Relaxed crystal structures

Pd2Se2S (Pmmn), relaxed in r2SCAN+rVV10:
{"group": "Pmmn", "origin": 2, "cell": {"a": 5.923, "b": 5.772, "c": 6.482}, "sites": [["Pd", "4c", 0, 0, 0], ["S", "2a", 0.25, 0.25, 0.8142], ["Se", "4f", 0.0497, 0.25, 0.3025]]}

PdSeS (Pca21), relaxed in r2SCAN+rVV10:
{"group": "Pca2_1", "cell": {"a": 7.692, "b": 11.458, "c": 5.61}, "sites": [["Pd", "4a", 0.9988, 0.8688, 0.993], ["Pd", "4a", 0.0007, 0.381, -0.0017], ["Se", "4a", 0.4021, 0.9339, 0.1015], ["Se", "4a", 0.5979, 0.8127, 0.8889], ["S", "4a", 0.4221, 0.4306, 0.1052], ["S", "4a", 0.5776, 0.3229, 0.8881]]}

SnGeSeS (Pmc21), relaxed in r2SCAN+rVV10:
{"group": "Pmc2_1", "cell": {"a": 3.871, "b": 4.483, "c": 11.061}, "sites": [["Sn", "2a", 0, 0.8873, 0.12], ["Ge", "2b", 0.5, 0.3599, 0.3793], ["Se", "2a", 0, 0.7368, 0.3689], ["S", "2b", 0.5, 0.2708, 0.1667]]}

Sb2TeSeS (R3m), relaxed in r2SCAN+rVV10:
{"group": "R3m", "cell": {"a": 4.071, "c": 29.249}, "sites": [["S", "3a", 0, 0, 0], ["Sb", "3a", 0, 0, 0.3926], ["Sb", "3a", 0, 0, 0.6088], ["Te", "3a", 0, 0, 0.7867], ["Se", "3a", 0, 0, 0.2233]]}

SnGeSeS (Pmc21), relaxed in r2SCAN+rVV10:
{"group": "Pmc2_1", "cell": {"a": 3.857, "b": 4.581, "c": 10.907}, "sites": [["Ge", "2a", 0, 0.9041, 0.125], ["Sn", "2b", 0.5, 0.3564, 0.3907], ["Se", "2a", 0, 0.7676, 0.3518], ["S", "2b", 0.5, 0.2364, 0.1513]]}

SnGeSeS (R3m), relaxed in r2SCAN+rVV10:
{"group": "R3m", "cell": {"a": 3.838, "c": 23.378}, "sites": [["Se", "3a", 0, 0, 0], ["Ge", "3a", 0, 0, 0.7215], ["Sn", "3a", 0, 0, 0.4795], ["S", "3a", 0, 0, 0.2042]]}
